Relaxed structures from a DFT study of interstitial H in amorphous In-Ga-Zn oxide (In:Ga:Zn = 4:1:1)

They can include metastable forms and reference structures, such as a clean host or a free molecule. Learned potentials proposed many of the starting structures, and made any amorphous part.

A periodic cell (Ga12HIn48O102Zn12, charge +1), relaxed in HSE06:
175
Lattice="13.239 0 0 0 13.239 0 0 0 13.239" pbc="T T T"
O 6.77 5.495 0.017
O 8.405 8.061 0.307
O 10.705 11.065 0.343
O 10.939 5.118 0.475
Ga 11.986 6.555 0.486
O 5.718 8.203 0.649
O 3.843 0.006 0.802
O 1.671 1.97 0.75
In 0.72 3.867 0.848
O 3.289 10.021 0.763
O 11.646 8.278 0.882
O 6.559 11.936 0.855
In 5.191 4.428 1.022
In 3.683 7.94 1.041
Zn 8.607 2.019 1.079
O 0.408 5.96 1.07
O 8.934 0.072 1.165
In 4.609 11.395 1.34
In 12.995 0.932 1.442
In 0.034 9.491 1.518
O 3.636 5.846 1.672
O 6.867 2.707 1.782
In 7.226 7.146 1.804
O 8.791 5.437 2.025
O 4.306 2.802 2.187
O 12.526 2.878 2.202
Ga 7.681 12.412 2.23
In 2.842 1.059 2.293
O 1.447 8.264 2.34
In 10.671 11.65 2.315
O 1.171 13.023 2.45
In 10.778 4.368 2.486
O 11.513 0.191 2.694
O 9.436 2.745 2.794
O 6.103 5.514 2.785
Ga 5.778 1.78 3.003
O 12.364 10.635 2.962
O 8.819 11.154 2.964
O 1.234 4.484 3.144
O 11.7 6.124 3.107
O 4.067 8.246 3.111
In 0.67 6.487 3.236
Zn 3.026 3.763 3.27
In 7.692 4.159 3.295
O 4.862 11.023 3.307
O 7.264 8.521 3.423
O 6.876 0.109 3.614
O 4.42 0.579 3.681
In 4.349 6.261 3.824
In 10.772 1.61 4.051
O 2.221 2.099 4.138
In 2.379 8.902 4.216
In 0.243 12.433 4.175
In 0.171 3.075 4.282
In 5.483 9.209 4.347
O 6.622 2.588 4.53
Ga 11.208 7.188 4.503
In 8.452 9.797 4.534
Ga 5.51 12.213 4.538
O 11.251 3.669 4.602
O 12.959 7.823 4.606
O 10.378 8.858 4.685
O 3.967 4.431 4.789
O 2.296 6.832 4.833
O 1.197 10.477 4.798
O 12.726 1.19 4.871
O 8.235 5.173 5.049
In 12.421 9.767 5.065
O 9.634 0.389 5.242
Ga 3.285 0.815 5.199
O 6.638 10.821 5.256
O 5.352 7.278 5.393
In 7.825 1.218 5.633
O 12.036 11.728 5.552
O 1.78 13.031 5.601
Zn 5.359 3.455 5.696
O 3.748 9.631 5.67
O 4.359 12.607 5.984
Zn 2.767 3.55 6.246
In 9.888 4.631 6.192
O 10.719 6.617 6.203
Zn 2.583 11.176 6.245
In 6.967 6.28 6.339
O 4.062 2.033 6.43
O 0.837 3.137 6.398
O 9.101 10.638 6.42
O 7.917 8.129 6.619
Ga 2.137 6.479 6.677
In 10.408 12.26 6.698
In 0.524 0.993 6.782
O 8.765 2.751 6.808
O 6.919 0.008 7.035
O 0.398 5.9 6.987
In 9.889 8.688 6.997
Zn 4.508 8.396 7.075
O 12.068 9.015 7.114
O 6.061 4.403 7.161
Zn 7.193 11.152 7.182
O 3.021 5.037 7.373
Zn 12.287 7.114 7.428
O 11.365 3.909 7.557
Ga 13.176 4.243 7.629
In 4.985 0.58 7.705
O 11.966 0.76 7.709
O 2.744 7.801 7.792
O 1.538 11.19 7.91
O 8.684 5.322 8.013
In 10.381 2.158 8.074
O 5.729 6.947 8.073
O 5.729 9.805 8.072
O 9.595 0.193 8.35
O 1.892 0.972 8.338
In 7.484 3.583 8.498
O 11.062 11.095 8.505
In 4.63 5.216 8.638
In 13.068 10.263 8.557
In 7.119 8.351 8.702
O 9.184 8.571 9.031
O 6.247 1.778 9.053
O 7.686 11.397 9.165
O 4.277 12.612 9.224
O 0.52 3.919 9.324
O 11.614 6.865 9.269
In 7.791 0.305 9.394
Zn 1.936 2.545 9.448
In 2.043 12.46 9.493
In 11.468 12.985 9.486
In 9.825 5.923 9.606
O 8.951 2.504 9.652
O 3.586 3.477 9.826
O 0.547 8.668 9.829
In 5.08 10.746 9.792
In 2.603 7.915 9.877
In 9.493 10.449 9.932
O 6.211 4.497 10.003
O 13.172 11.877 10.121
O 3.279 9.793 10.246
O 3.687 6.181 10.352
H 4.555 0.371 10.585
O 11.428 1.609 10.574
O 10.851 4.39 10.601
Ga 12.281 7.959 10.602
Zn 5.274 2.74 10.687
O 6.482 8.076 10.729
In 12.847 4.632 11.034
O 1.412 1.496 11.051
Ga 10.043 2.824 11.134
O 10.451 12.077 11.063
O 11.203 9.316 11.225
Ga 3.257 4.614 11.29
O 8.662 6.017 11.279
In 6.562 6.093 11.287
O 4.722 0.882 11.423
O 7.699 0.182 11.49
O 2.452 12.157 11.503
Ga 12.937 1.569 11.682
O 5.579 10.894 11.781
O 12.692 6.647 11.879
O 8.557 10.305 11.93
In 12.278 11.401 12.031
O 1.613 4.786 12.098
In 2.443 10.186 12.143
Zn 6.052 12.749 12.247
O 2.558 7.987 12.343
In 2.778 0.735 12.422
O 4.538 3.848 12.351
O 12.69 3.171 12.532
In 6.79 9.248 12.46
In 9.036 12.284 12.577
O 9.168 3.01 12.727
Zn 1.39 6.624 12.731
O 12.628 0.149 12.821
O 0.475 10.268 12.937
In 10.038 9.116 13.016
In 8.906 5.097 13.141

A periodic cell (Ga12HIn48O102Zn12, charge +1), relaxed in r2SCAN:
175
Lattice="13.239 0 0 0 13.239 0 0 0 13.239" pbc="T T T"
O 4.25 9.879 0.129
O 7.03 5.268 0.22
O 10.67 10.946 0.323
O 6.021 7.8 0.419
O 11.125 4.998 0.514
O 9.198 7.314 0.624
O 1.662 1.973 0.69
In 0.651 3.929 0.826
O 6.785 11.462 0.759
O 3.824 13.196 0.819
In 3.93 7.734 0.939
O 11.775 8.352 0.922
Zn 8.604 1.933 1.068
In 5.308 4.396 1.104
O 8.915 13.212 1.1
O 0.329 6.055 1.18
Ga 11.719 6.576 1.156
In 4.749 11.468 1.296
In 13.012 0.914 1.399
In 0.109 9.533 1.557
O 6.875 2.624 1.796
In 7.475 6.921 1.828
O 3.648 5.72 1.858
O 4.316 2.758 2.134
O 12.555 2.838 2.204
O 8.92 5.164 2.163
In 10.713 11.638 2.243
Ga 7.725 12.24 2.166
In 2.811 1.066 2.266
O 1.596 8.395 2.354
O 1.176 12.986 2.43
In 10.766 4.151 2.505
O 11.576 0.148 2.719
O 9.415 2.502 2.86
O 6.196 5.439 2.875
Ga 5.78 1.663 2.962
O 11.552 6.114 3.018
O 4.218 8.218 2.977
O 12.406 10.659 3.014
O 8.912 11.116 3.003
Zn 3.045 3.811 3.177
O 1.227 4.486 3.161
In 0.877 6.538 3.209
O 7.388 8.472 3.316
O 4.68 10.954 3.252
In 7.723 3.983 3.365
O 6.758 13.202 3.396
O 4.37 0.541 3.665
In 4.428 6.226 3.843
In 10.769 1.493 4.125
O 2.214 2.111 4.108
In 2.559 9.011 4.142
In 5.601 9.166 4.232
In 0.237 12.416 4.177
In 0.184 3.055 4.289
Ga 5.418 12.165 4.438
Ga 11.204 7.152 4.474
O 12.969 7.743 4.524
In 8.52 9.749 4.524
O 6.609 2.413 4.572
O 11.25 3.619 4.608
O 10.425 8.84 4.697
O 3.98 4.376 4.77
O 2.405 6.882 4.758
O 1.257 10.463 4.842
O 12.723 1.16 4.913
O 8.219 5.075 5.095
In 12.486 9.712 5.054
O 6.662 10.826 5.104
Ga 3.263 0.829 5.177
O 9.582 0.253 5.258
O 5.427 7.294 5.355
O 3.882 9.692 5.624
O 1.785 13.028 5.607
Zn 5.385 3.426 5.682
O 12.112 11.672 5.661
In 7.842 1.168 5.774
O 4.377 12.591 5.954
Zn 2.774 3.56 6.213
In 9.906 4.583 6.199
O 10.721 6.576 6.168
Zn 2.613 11.202 6.267
O 4.056 2.036 6.403
O 0.848 3.145 6.398
In 7.003 6.246 6.37
O 9.052 10.595 6.468
Ga 2.137 6.475 6.566
O 7.898 8.13 6.627
In 10.42 12.188 6.72
In 0.529 0.991 6.809
O 8.796 2.708 6.875
O 0.406 5.897 6.935
Zn 4.553 8.356 6.944
In 9.88 8.627 7.02
O 12.067 8.986 7.082
Zn 7.136 11.074 7.06
O 6.024 4.406 7.162
O 6.943 13.126 7.173
O 3.013 5.064 7.341
Zn 12.284 7.087 7.394
O 2.669 7.938 7.527
O 11.393 3.896 7.564
Ga 13.206 4.25 7.641
In 4.933 0.582 7.682
O 11.987 0.689 7.765
O 8.647 5.351 7.978
O 5.643 6.984 8.031
O 5.806 9.848 7.996
O 1.594 11.255 7.961
In 10.454 2.153 8.166
O 9.602 0.171 8.327
O 1.942 1.1 8.312
In 7.465 3.643 8.532
In 13.068 10.334 8.464
O 11.03 11.014 8.537
In 4.592 5.245 8.671
In 7.042 8.3 8.813
O 6.202 1.81 8.96
O 9.147 8.418 9.08
O 4.119 12.626 9.107
O 11.531 6.863 9.184
In 7.82 0.411 9.331
O 7.875 11.324 9.297
O 0.482 3.948 9.364
Zn 1.918 2.617 9.504
In 4.701 10.719 9.513
In 11.375 12.917 9.547
In 9.698 6.023 9.64
In 2.363 7.921 9.562
In 1.943 12.635 9.576
O 8.899 2.47 9.671
O 0.439 8.718 9.715
O 3.5 3.585 10.022
O 6.145 4.506 10.029
In 9.625 10.235 10.05
H 7.215 11.184 10.023
O 3.372 6.275 10.144
O 13.133 11.872 10.16
O 3.182 9.63 10.262
O 11.377 1.614 10.506
Zn 5.232 2.744 10.517
Ga 12.242 7.912 10.529
O 10.73 4.422 10.633
O 6.298 8.058 10.779
O 1.355 1.319 10.946
In 12.751 4.674 11.074
O 10.34 11.99 11.12
Ga 9.997 2.807 11.162
O 5.86 11.146 11.174
Ga 3.154 4.88 11.348
O 8.498 6.026 11.273
O 11.204 9.268 11.251
O 7.623 0.177 11.387
O 2.636 12.114 11.505
Ga 12.898 1.524 11.629
In 6.378 6.084 11.617
Zn 5.724 13.031 11.59
O 4.705 1.352 11.698
O 12.736 6.662 11.743
O 8.449 10.019 12.021
In 12.234 11.355 12.081
O 1.548 4.842 12.228
In 2.511 10.127 12.18
In 2.831 0.777 12.386
O 4.622 5.006 12.413
In 6.347 9.467 12.396
O 12.684 3.111 12.483
In 8.745 12.101 12.549
O 2.503 8.003 12.658
O 12.548 0.128 12.793
O 9.24 2.967 12.795
Zn 1.145 6.762 12.785
O 0.594 10.411 13.019
In 9.113 5.146 13.113
In 10.027 8.969 13.072

A periodic cell (Ga12HIn48O102Zn12, charge +1), relaxed in HSE06:
175
Lattice="13.239 0 0 0 13.239 0 0 0 13.239" pbc="T T T"
O 4.252 9.905 0.112
O 7.022 5.318 0.228
O 10.697 10.936 0.327
O 11.107 5.009 0.529
O 6.028 7.885 0.491
O 9.166 7.343 0.601
O 1.662 1.969 0.702
O 6.766 11.569 0.736
In 0.661 3.912 0.82
O 3.761 13.159 0.814
O 11.788 8.331 0.897
In 3.956 7.771 0.961
Zn 8.618 1.958 1.063
In 5.308 4.434 1.113
O 8.932 13.231 1.076
O 0.339 6.022 1.192
Ga 11.747 6.564 1.163
In 4.754 11.473 1.284
In 13.023 0.917 1.426
In 0.097 9.53 1.545
O 6.886 2.649 1.812
O 3.69 5.758 1.849
In 7.474 6.959 1.832
O 4.325 2.78 2.127
Ga 7.729 12.29 2.147
O 12.569 2.849 2.203
O 8.928 5.191 2.178
In 10.724 11.646 2.234
In 2.817 1.073 2.259
O 1.53 8.392 2.411
In 10.771 4.164 2.515
O 1.173 13.011 2.47
O 11.56 0.16 2.707
O 9.43 2.525 2.856
O 6.209 5.468 2.88
Ga 5.786 1.692 2.971
O 11.56 6.126 3.025
O 4.177 8.238 3.002
O 12.399 10.654 3
O 8.913 11.149 2.974
Zn 3.05 3.804 3.197
O 1.233 4.497 3.199
In 0.845 6.533 3.236
O 4.731 10.968 3.229
O 7.383 8.492 3.334
In 7.726 4.009 3.361
O 6.772 13.226 3.401
O 4.376 0.56 3.644
In 4.43 6.237 3.84
In 10.774 1.501 4.114
O 2.224 2.111 4.11
In 2.522 8.986 4.178
In 5.587 9.178 4.224
In 0.243 12.41 4.196
In 0.186 3.052 4.282
Ga 5.442 12.175 4.421
Ga 11.184 7.16 4.479
In 8.522 9.79 4.488
O 6.62 2.425 4.579
O 11.254 3.616 4.6
O 12.947 7.737 4.563
O 10.401 8.842 4.683
O 3.996 4.391 4.769
O 2.387 6.873 4.772
O 12.726 1.164 4.902
O 1.23 10.455 4.852
In 12.458 9.714 5.045
O 8.207 5.064 5.111
O 6.662 10.818 5.1
Ga 3.27 0.82 5.167
O 9.596 0.287 5.271
O 5.429 7.302 5.346
O 3.865 9.695 5.616
O 12.076 11.673 5.626
O 1.783 13.037 5.623
Zn 5.383 3.424 5.69
In 7.849 1.178 5.766
O 4.392 12.601 5.918
Zn 2.776 3.548 6.205
In 9.895 4.584 6.206
O 10.695 6.574 6.161
Zn 2.585 11.196 6.271
O 4.057 2.02 6.406
O 0.84 3.15 6.389
In 6.986 6.243 6.368
O 9.05 10.594 6.445
Ga 2.133 6.459 6.577
O 7.884 8.095 6.68
In 10.41 12.189 6.716
In 0.512 1.008 6.802
O 8.789 2.705 6.874
Zn 4.558 8.359 6.938
O 0.406 5.907 6.982
In 9.848 8.635 7.022
O 12.024 8.998 7.075
Zn 7.131 11.062 7.057
O 6.952 13.127 7.141
O 6.029 4.408 7.166
O 3.02 5.05 7.335
Zn 12.258 7.094 7.38
O 11.389 3.882 7.544
O 2.682 7.919 7.526
Ga 13.198 4.246 7.639
In 4.958 0.555 7.655
O 11.98 0.705 7.768
O 8.661 5.319 7.995
O 5.636 6.974 8.037
O 5.808 9.844 8.033
O 1.558 11.225 7.967
In 10.443 2.151 8.147
O 9.606 0.173 8.324
O 1.877 1.089 8.33
In 7.463 3.63 8.524
In 13.038 10.322 8.47
O 11.027 11.035 8.533
In 4.586 5.245 8.667
In 7.036 8.283 8.819
O 6.214 1.779 8.947
O 4.079 12.59 9.021
O 9.123 8.475 9.076
O 11.49 6.889 9.176
In 7.836 0.41 9.33
O 7.884 11.354 9.303
O 0.478 3.937 9.356
Zn 1.903 2.602 9.525
In 2.358 7.918 9.543
In 4.681 10.726 9.526
In 11.374 12.925 9.545
In 9.723 5.961 9.64
In 1.92 12.619 9.551
O 8.912 2.472 9.661
O 0.43 8.7 9.685
O 3.498 3.568 10.025
O 6.134 4.478 10.004
H 7.218 11.198 10.013
O 3.341 6.26 10.132
In 9.629 10.248 10.053
O 13.116 11.874 10.164
O 3.212 9.581 10.286
O 11.373 1.586 10.546
Zn 5.213 2.698 10.497
Ga 12.239 7.902 10.521
O 10.783 4.392 10.599
O 6.343 7.994 10.799
O 1.352 1.312 10.977
In 12.784 4.661 11.069
O 10.357 11.98 11.123
Ga 10.006 2.814 11.157
O 11.198 9.25 11.247
O 5.871 11.121 11.161
Ga 3.174 4.867 11.345
O 8.52 5.94 11.261
O 7.655 0.172 11.379
O 2.628 12.087 11.459
In 6.411 6.012 11.576
Zn 5.782 13.006 11.65
O 4.705 1.297 11.689
Ga 12.896 1.517 11.656
O 12.791 6.645 11.699
O 8.455 10.037 12.042
In 12.248 11.373 12.089
O 1.58 4.825 12.243
In 2.513 10.118 12.181
In 2.831 0.735 12.368
O 4.654 4.973 12.393
In 6.361 9.44 12.367
O 12.701 3.121 12.481
In 8.769 12.109 12.545
O 2.493 8.024 12.738
O 12.566 0.129 12.828
O 9.235 2.998 12.779
Zn 1.171 6.736 12.797
O 0.598 10.415 13.022
In 9.102 5.163 13.146
In 10.04 8.973 13.066

A periodic cell (Ga12HIn48O102Zn12, charge +1), relaxed in r2SCAN:
175
Lattice="13.239 0 0 0 13.239 0 0 0 13.239" pbc="T T T"
O 6.736 5.535 0.022
O 10.686 11.015 0.325
O 11.003 5.107 0.445
O 8.78 7.565 0.38
O 5.807 8.238 0.647
O 1.679 1.971 0.701
O 3.324 9.994 0.746
O 3.928 0.026 0.76
In 0.721 3.905 0.791
O 6.602 11.879 0.834
Zn 8.589 2.028 1.017
In 5.223 4.382 1.024
Ga 11.864 6.565 1.023
In 3.706 7.905 1.029
O 11.726 8.351 0.958
O 0.415 6.014 1.118
O 8.945 0.077 1.156
In 13.005 0.923 1.382
In 4.622 11.392 1.352
In 0.159 9.523 1.514
O 3.65 5.827 1.684
O 6.843 2.66 1.754
In 7.272 7.084 1.8
O 8.815 5.285 2.037
O 4.302 2.777 2.201
O 12.543 2.867 2.159
Ga 7.71 12.403 2.224
In 2.852 1.049 2.256
O 1.579 8.278 2.319
In 10.707 11.604 2.299
In 10.733 4.227 2.421
O 1.196 12.987 2.379
O 11.569 0.145 2.687
O 9.4 2.604 2.809
O 6.128 5.473 2.796
O 8.839 11.122 2.937
Ga 5.777 1.726 2.992
O 11.616 6.129 2.952
O 12.437 10.643 2.96
O 1.249 4.467 3.147
O 4.169 8.217 3.095
In 0.828 6.49 3.243
Zn 3.031 3.742 3.272
In 7.69 4.077 3.311
O 4.82 10.973 3.326
O 7.324 8.488 3.399
O 6.873 0.071 3.605
O 4.413 0.528 3.663
In 4.394 6.231 3.835
In 10.766 1.537 4.057
O 2.21 2.071 4.109
In 0.247 12.421 4.126
In 2.494 8.945 4.187
In 0.165 3.058 4.27
Ga 11.199 7.167 4.42
In 5.555 9.168 4.371
O 6.61 2.534 4.533
O 11.247 3.657 4.544
O 12.961 7.765 4.506
In 8.492 9.786 4.531
Ga 5.497 12.18 4.531
O 10.42 8.857 4.643
O 3.954 4.41 4.806
O 2.359 6.858 4.842
O 1.246 10.457 4.794
O 12.72 1.168 4.867
O 8.24 5.136 5.036
In 12.476 9.731 5.039
O 9.618 0.294 5.221
Ga 3.276 0.798 5.175
O 6.671 10.818 5.238
O 5.387 7.249 5.42
O 12.07 11.697 5.548
O 1.781 13.004 5.568
In 7.829 1.169 5.655
Zn 5.362 3.435 5.684
O 3.803 9.627 5.7
O 4.356 12.584 5.985
O 10.741 6.585 6.126
In 9.905 4.586 6.158
Zn 2.759 3.528 6.258
Zn 2.618 11.18 6.253
O 4.058 2.023 6.398
O 0.838 3.111 6.39
In 7.015 6.238 6.375
O 9.116 10.612 6.436
O 7.935 8.134 6.596
Ga 2.156 6.468 6.679
In 10.443 12.233 6.706
In 0.523 0.952 6.774
O 8.785 2.708 6.811
O 0.408 5.869 6.904
In 9.925 8.66 6.985
Zn 4.523 8.355 7.083
O 12.11 8.984 7.07
O 6.926 13.192 7.081
O 6.048 4.369 7.159
Zn 7.209 11.123 7.18
O 3.001 5.01 7.396
Zn 12.307 7.079 7.369
O 11.379 3.875 7.526
Ga 13.186 4.232 7.62
In 4.966 0.586 7.699
O 11.954 0.695 7.696
O 2.767 7.768 7.823
O 8.665 5.325 7.94
O 1.541 11.242 7.889
O 5.731 9.804 8.01
In 10.399 2.142 8.135
O 5.743 6.923 8.095
O 1.938 1.008 8.296
O 9.581 0.156 8.36
In 7.487 3.567 8.501
In 13.097 10.25 8.535
O 11.059 11.028 8.51
In 4.627 5.179 8.648
In 7.118 8.361 8.695
O 6.225 1.765 9.046
O 9.202 8.463 9.042
O 11.622 6.88 9.194
O 7.677 11.306 9.208
O 4.255 12.626 9.223
O 0.501 3.944 9.333
In 7.77 0.269 9.401
Zn 1.914 2.576 9.425
In 2.016 12.511 9.505
In 11.43 12.944 9.501
In 9.776 6.023 9.55
O 8.908 2.468 9.671
In 5.084 10.763 9.733
O 3.553 3.494 9.848
O 0.577 8.682 9.817
In 2.635 7.881 9.929
O 6.198 4.458 10.006
In 9.512 10.361 9.958
O 13.161 11.87 10.118
O 3.297 9.79 10.205
O 3.819 6.176 10.439
O 11.382 1.634 10.508
O 10.783 4.43 10.543
H 4.545 0.38 10.553
Ga 12.305 7.943 10.564
Zn 5.267 2.744 10.677
O 6.399 8.136 10.709
O 1.38 1.452 10.975
In 12.777 4.698 11.036
Ga 9.995 2.876 11.14
O 10.391 12.028 11.066
O 8.538 6.017 11.162
O 11.195 9.297 11.203
Ga 3.247 4.614 11.344
In 6.437 6.115 11.275
O 4.703 0.913 11.39
O 7.657 0.141 11.506
O 2.456 12.177 11.511
Ga 12.903 1.577 11.613
O 12.715 6.668 11.816
O 5.465 10.985 11.765
O 8.522 10.171 12.021
In 12.258 11.369 12.026
O 1.609 4.825 12.144
In 2.485 10.198 12.111
O 2.562 7.974 12.316
Zn 5.977 12.819 12.287
In 2.773 0.774 12.401
O 4.519 3.784 12.373
In 6.633 9.359 12.394
O 12.674 3.165 12.486
In 8.979 12.214 12.601
O 9.161 3.099 12.744
Zn 1.242 6.72 12.709
O 12.576 0.152 12.761
O 0.514 10.282 12.909
In 10.073 9.012 13.029
In 8.956 5.301 13.098

A periodic cell (Ga12HIn48O102Zn12, charge +1), relaxed in HSE06:
175
Lattice="13.239 0 0 0 13.239 0 0 0 13.239" pbc="T T T"
O 6.812 5.508 0.056
O 10.683 10.997 0.317
O 8.87 7.517 0.43
O 11.043 5.081 0.489
O 5.852 8.209 0.612
O 1.66 1.969 0.715
O 3.41 10.003 0.709
O 3.851 0.026 0.784
In 0.691 3.896 0.798
O 6.554 11.918 0.828
O 11.741 8.333 0.929
Zn 8.598 2.026 1.027
In 5.243 4.409 1.033
In 3.752 7.915 1.018
O 8.927 0.062 1.121
O 0.405 6.006 1.142
Ga 11.851 6.556 1.092
In 13.005 0.916 1.411
In 4.6 11.442 1.388
In 0.133 9.514 1.518
O 3.694 5.845 1.706
O 6.849 2.669 1.774
In 7.311 7.095 1.794
O 8.855 5.261 2.075
O 4.304 2.801 2.188
O 12.552 2.86 2.177
Ga 7.694 12.412 2.202
In 2.835 1.088 2.272
O 1.552 8.306 2.35
In 10.706 11.609 2.276
O 1.19 13.018 2.43
In 10.744 4.209 2.459
O 11.541 0.15 2.675
O 9.41 2.591 2.823
O 6.165 5.5 2.79
O 8.841 11.151 2.923
Ga 5.77 1.742 2.998
O 11.599 6.127 2.982
O 12.419 10.643 2.952
O 4.163 8.237 3.086
O 1.237 4.484 3.18
Zn 3.032 3.773 3.267
In 7.694 4.08 3.316
In 0.833 6.505 3.254
O 4.838 10.993 3.333
O 7.332 8.513 3.382
O 6.863 0.071 3.592
O 4.404 0.551 3.654
In 4.421 6.25 3.816
In 10.773 1.527 4.061
O 2.222 2.097 4.13
In 2.492 8.95 4.192
In 0.256 12.414 4.154
In 0.166 3.059 4.273
In 5.56 9.181 4.346
Ga 11.186 7.175 4.434
O 6.61 2.535 4.539
O 12.946 7.764 4.517
In 8.5 9.811 4.502
Ga 5.516 12.187 4.543
O 11.248 3.64 4.556
O 10.405 8.857 4.632
O 3.981 4.434 4.785
O 2.356 6.869 4.828
O 1.23 10.451 4.8
O 12.726 1.169 4.858
In 12.456 9.732 5.028
O 8.218 5.115 5.059
O 9.625 0.321 5.245
Ga 3.282 0.801 5.178
O 6.677 10.809 5.236
O 5.403 7.268 5.389
O 12.061 11.695 5.542
O 1.78 13.02 5.588
In 7.836 1.187 5.65
Zn 5.361 3.444 5.691
O 3.808 9.645 5.676
O 4.366 12.603 5.975
O 10.719 6.581 6.123
Zn 2.76 3.533 6.233
In 9.891 4.59 6.166
Zn 2.596 11.178 6.256
O 4.058 2.023 6.409
O 0.829 3.123 6.386
In 6.996 6.241 6.369
O 9.125 10.611 6.406
O 7.928 8.104 6.627
Ga 2.149 6.465 6.657
In 10.438 12.232 6.702
In 0.51 0.978 6.77
O 8.778 2.712 6.812
O 0.406 5.88 6.939
In 9.896 8.666 6.992
O 6.919 13.211 7.046
Zn 4.525 8.367 7.055
O 12.074 8.998 7.056
O 6.045 4.378 7.171
Zn 7.228 11.126 7.181
O 3.017 5.02 7.363
Zn 12.286 7.091 7.35
O 11.372 3.877 7.522
Ga 13.18 4.234 7.623
In 4.984 0.589 7.69
O 11.953 0.716 7.703
O 2.744 7.8 7.755
O 1.541 11.216 7.915
O 8.669 5.299 7.964
O 5.737 9.803 8.047
In 10.389 2.145 8.112
O 5.716 6.933 8.068
O 1.877 1.006 8.315
O 9.588 0.173 8.351
In 7.476 3.561 8.498
In 13.069 10.264 8.515
O 11.062 11.056 8.498
In 4.61 5.206 8.649
In 7.102 8.338 8.707
O 9.167 8.534 9.029
O 6.24 1.756 9.052
O 11.558 6.912 9.164
O 7.726 11.351 9.172
O 4.223 12.645 9.194
O 0.504 3.934 9.327
In 7.786 0.271 9.396
Zn 1.91 2.564 9.452
In 1.978 12.522 9.504
In 11.422 12.952 9.497
In 9.816 5.918 9.553
O 8.927 2.489 9.659
In 4.989 10.775 9.698
In 2.552 7.891 9.833
O 0.533 8.681 9.768
O 3.55 3.486 9.87
In 9.504 10.382 9.945
O 6.19 4.486 9.989
O 13.141 11.873 10.12
O 3.282 9.734 10.239
O 3.626 6.179 10.333
O 10.847 4.374 10.529
Ga 12.279 7.926 10.54
H 4.522 0.404 10.572
O 11.377 1.588 10.555
Zn 5.252 2.76 10.686
O 6.452 8.032 10.725
O 1.371 1.421 11
In 12.821 4.662 11.047
Ga 10.012 2.853 11.142
O 10.4 12.008 11.063
O 8.636 5.956 11.197
O 11.196 9.283 11.207
Ga 3.231 4.643 11.333
In 6.562 6.043 11.317
O 4.685 0.91 11.413
O 7.684 0.13 11.489
O 2.468 12.133 11.482
Ga 12.897 1.545 11.646
O 12.768 6.639 11.737
O 5.514 10.976 11.677
O 8.51 10.153 12.034
In 12.26 11.36 12.026
In 2.473 10.162 12.13
O 1.613 4.793 12.184
Zn 6.002 12.8 12.247
O 4.583 3.924 12.343
In 6.606 9.343 12.339
In 2.736 0.714 12.412
O 2.561 7.967 12.407
O 12.681 3.145 12.491
In 8.987 12.195 12.584
O 9.186 3.087 12.746
Zn 1.237 6.702 12.722
O 12.6 0.125 12.799
O 0.517 10.304 12.937
In 10.076 8.998 13.012
In 9.014 5.269 13.149
